Relaxed structures from a DFT study of the reaction BH3(g) → BH2* + H* (dissociative adsorption) at the two atoms of one dimer (bare Si and bare Si) on clean Si(001)-2×1, with one P atom in the nearest like top site that isn't bonded to the site

They can include metastable forms and reference structures, such as a clean host or a free molecule. Learned potentials proposed many of the starting structures, and made any amorphous part.

A slab (BH35PSi111, net moment 1 μB), relaxed in r2SCAN+rVV10 with the first 64 atoms held:
148
Lattice="15.3748 0 0 0 15.3748 0 0 0 25" pbc="T T F"
H 1.922 0.789 6
H 5.766 0.789 6
H 9.609 0.789 6
H 13.453 0.789 6
H 1.922 3.055 6
H 5.766 3.055 6
H 9.609 3.055 6
H 13.453 3.055 6
H 1.922 4.633 6
H 5.766 4.633 6
H 9.609 4.633 6
H 13.453 4.633 6
H 1.922 6.899 6
H 5.766 6.899 6
H 9.609 6.899 6
H 13.453 6.899 6
H 1.922 8.476 6
H 5.766 8.476 6
H 9.609 8.476 6
H 13.453 8.476 6
H 1.922 10.742 6
H 5.766 10.742 6
H 9.609 10.742 6
H 13.453 10.742 6
H 1.922 12.32 6
H 5.766 12.32 6
H 9.609 12.32 6
H 13.453 12.32 6
H 1.922 14.586 6
H 5.766 14.586 6
H 9.609 14.586 6
H 13.453 14.586 6
Si 1.922 1.922 6.968
Si 5.766 1.922 6.968
Si 9.609 1.922 6.968
Si 13.453 1.922 6.968
Si 1.922 5.766 6.968
Si 5.766 5.766 6.968
Si 9.609 5.766 6.968
Si 13.453 5.766 6.968
Si 1.922 9.609 6.968
Si 5.766 9.609 6.968
Si 9.609 9.609 6.968
Si 13.453 9.609 6.968
Si 1.922 13.453 6.968
Si 5.766 13.453 6.968
Si 9.609 13.453 6.968
Si 13.453 13.453 6.968
Si 0 1.922 8.327
Si 3.844 1.922 8.327
Si 7.687 1.922 8.327
Si 11.531 1.922 8.327
Si 0 5.766 8.327
Si 3.844 5.766 8.327
Si 7.687 5.766 8.327
Si 11.531 5.766 8.327
Si 0 9.609 8.327
Si 3.844 9.609 8.327
Si 7.687 9.609 8.327
Si 11.531 9.609 8.327
Si 0 13.453 8.327
Si 3.844 13.453 8.327
Si 7.687 13.453 8.327
Si 11.531 13.453 8.327
Si 3.869 0.002 9.692
Si 7.629 0 9.686
Si 15.314 -0.001 9.682
Si 3.901 3.843 9.676
Si 7.661 3.842 9.674
Si 11.597 3.843 9.671
Si 15.36 3.843 9.686
Si 3.87 7.685 9.692
Si 7.636 7.687 9.688
Si 11.55 7.689 9.686
Si 15.312 7.688 9.685
Si 3.903 11.532 9.68
Si 7.665 11.535 9.68
Si 11.588 11.532 9.685
Si 15.352 11.531 9.688
Si 11.546 15.372 9.686
Si 1.894 0.001 10.94
Si 1.954 3.844 10.943
Si 9.636 3.841 10.907
Si 1.895 7.687 10.941
Si 1.949 11.531 10.94
Si 9.627 11.539 10.939
Si 9.591 7.693 10.954
Si 9.583 15.369 10.952
Si 5.782 3.839 11.129
Si 13.476 3.844 11.135
Si 13.424 7.691 11.147
Si 5.79 11.537 11.136
Si 13.473 11.53 11.148
Si 13.425 15.37 11.14
Si 5.75 0.01 11.157
Si 5.755 7.678 11.154
Si 9.587 1.935 12.234
Si 9.608 5.744 12.229
Si 1.926 1.921 12.27
Si 1.926 5.766 12.27
Si 1.918 9.609 12.268
Si 9.621 9.627 12.261
Si 9.606 13.45 12.286
Si 1.92 13.453 12.266
Si 13.463 1.923 12.54
Si 13.458 5.758 12.546
Si 5.758 9.617 12.543
Si 5.782 1.942 12.567
Si 5.779 5.74 12.556
Si 13.439 9.612 12.566
Si 5.765 13.454 12.554
Si 13.447 13.453 12.559
Si 0.109 1.811 13.806
Si 7.847 1.948 13.779
Si 11.41 1.944 13.754
Si 3.744 2.034 13.807
Si 3.744 5.654 13.805
Si 7.849 5.67 13.754
Si 11.399 5.72 13.754
Si 0.108 5.871 13.804
Si 0.102 9.5 13.805
Si 7.792 9.567 13.782
Si 3.734 9.721 13.803
Si 11.391 9.729 13.802
Si 3.735 13.348 13.803
Si 11.422 13.333 13.826
Si 0.106 13.558 13.804
Si 7.784 13.582 13.823
Si 2.856 0.005 14.539
Si 0.989 3.841 14.539
Si 2.859 7.686 14.534
Si 0.991 11.528 14.538
Si 10.49 15.338 14.543
Si 8.708 11.57 14.578
Si 10.689 7.705 14.751
Si 10.599 3.83 14.908
Si 8.345 7.623 14.994
P 8.295 3.827 15.062
Si 8.278 0.078 15.209
Si 3.21 3.844 15.265
Si 0.635 7.685 15.262
Si 3.215 11.534 15.265
Si 10.926 11.528 15.289
Si 0.63 15.371 15.265
H 10.877 7.67 16.347
B 9.496 7.645 16.674
H 9.513 6.593 17.246
H 9.475 8.675 17.283

A slab (BH35PSi111, net moment 1 μB), relaxed in r2SCAN+rVV10 with the first 64 atoms held:
148
Lattice="15.3748 0 0 0 15.3748 0 0 0 25" pbc="T T F"
H 1.922 0.789 6
H 5.766 0.789 6
H 9.609 0.789 6
H 13.453 0.789 6
H 1.922 3.055 6
H 5.766 3.055 6
H 9.609 3.055 6
H 13.453 3.055 6
H 1.922 4.633 6
H 5.766 4.633 6
H 9.609 4.633 6
H 13.453 4.633 6
H 1.922 6.899 6
H 5.766 6.899 6
H 9.609 6.899 6
H 13.453 6.899 6
H 1.922 8.476 6
H 5.766 8.476 6
H 9.609 8.476 6
H 13.453 8.476 6
H 1.922 10.742 6
H 5.766 10.742 6
H 9.609 10.742 6
H 13.453 10.742 6
H 1.922 12.32 6
H 5.766 12.32 6
H 9.609 12.32 6
H 13.453 12.32 6
H 1.922 14.586 6
H 5.766 14.586 6
H 9.609 14.586 6
H 13.453 14.586 6
Si 1.922 1.922 6.968
Si 5.766 1.922 6.968
Si 9.609 1.922 6.968
Si 13.453 1.922 6.968
Si 1.922 5.766 6.968
Si 5.766 5.766 6.968
Si 9.609 5.766 6.968
Si 13.453 5.766 6.968
Si 1.922 9.609 6.968
Si 5.766 9.609 6.968
Si 9.609 9.609 6.968
Si 13.453 9.609 6.968
Si 1.922 13.453 6.968
Si 5.766 13.453 6.968
Si 9.609 13.453 6.968
Si 13.453 13.453 6.968
Si 0 1.922 8.327
Si 3.844 1.922 8.327
Si 7.687 1.922 8.327
Si 11.531 1.922 8.327
Si 0 5.766 8.327
Si 3.844 5.766 8.327
Si 7.687 5.766 8.327
Si 11.531 5.766 8.327
Si 0 9.609 8.327
Si 3.844 9.609 8.327
Si 7.687 9.609 8.327
Si 11.531 9.609 8.327
Si 0 13.453 8.327
Si 3.844 13.453 8.327
Si 7.687 13.453 8.327
Si 11.531 13.453 8.327
Si 3.87 0.002 9.693
Si 7.629 0 9.686
Si 15.315 -0.001 9.681
Si 3.899 3.842 9.675
Si 7.66 3.842 9.673
Si 11.597 3.843 9.671
Si 15.357 3.844 9.687
Si 3.871 7.685 9.693
Si 7.642 7.687 9.688
Si 11.555 7.689 9.685
Si 15.313 7.688 9.685
Si 3.9 11.533 9.679
Si 7.666 11.535 9.681
Si 11.586 11.532 9.686
Si 15.35 11.531 9.689
Si 11.546 15.372 9.687
Si 1.894 0.001 10.941
Si 1.952 3.844 10.942
Si 9.635 3.839 10.906
Si 1.895 7.687 10.941
Si 1.948 11.531 10.939
Si 9.626 11.536 10.943
Si 9.597 7.691 10.954
Si 9.582 15.369 10.951
Si 5.78 3.836 11.126
Si 13.474 3.848 11.138
Si 13.428 7.691 11.149
Si 5.788 11.541 11.132
Si 13.426 15.37 11.138
Si 5.751 0.011 11.159
Si 5.759 7.678 11.152
Si 13.471 11.527 11.151
Si 9.588 1.934 12.234
Si 9.631 5.741 12.228
Si 1.926 1.922 12.269
Si 1.924 5.766 12.27
Si 1.918 9.61 12.268
Si 9.643 9.622 12.263
Si 1.921 13.453 12.266
Si 9.606 13.45 12.287
Si 13.465 1.923 12.537
Si 5.748 9.619 12.535
Si 5.784 1.943 12.57
Si 5.77 5.738 12.551
Si 13.448 5.759 12.553
Si 13.433 9.61 12.571
Si 5.766 13.454 12.557
Si 13.449 13.455 12.556
Si 7.847 5.624 13.733
Si 0.109 1.813 13.804
Si 11.415 1.948 13.751
Si 3.743 2.035 13.807
Si 7.85 1.951 13.781
Si 3.741 5.652 13.807
Si 11.396 5.766 13.775
Si 0.105 5.873 13.803
Si 0.101 9.5 13.804
Si 7.79 9.617 13.76
Si 3.731 9.722 13.804
Si 11.392 9.679 13.82
Si 3.734 13.347 13.803
Si 11.425 13.342 13.823
Si 0.106 13.558 13.804
Si 7.785 13.591 13.828
Si 2.857 0.005 14.538
Si 0.987 3.845 14.539
Si 2.858 7.686 14.533
Si 0.989 11.528 14.538
Si 10.495 15.346 14.544
Si 8.74 11.595 14.577
Si 8.557 7.631 14.753
Si 10.628 3.843 14.899
Si 10.895 7.702 14.993
P 8.318 3.822 15.073
Si 8.282 0.085 15.211
Si 3.209 3.843 15.267
Si 0.635 7.687 15.263
Si 3.214 11.535 15.267
Si 10.951 11.521 15.266
Si 0.632 15.373 15.262
H 8.349 7.643 16.342
B 9.743 7.638 16.673
H 9.741 6.578 17.23
H 9.718 8.658 17.299
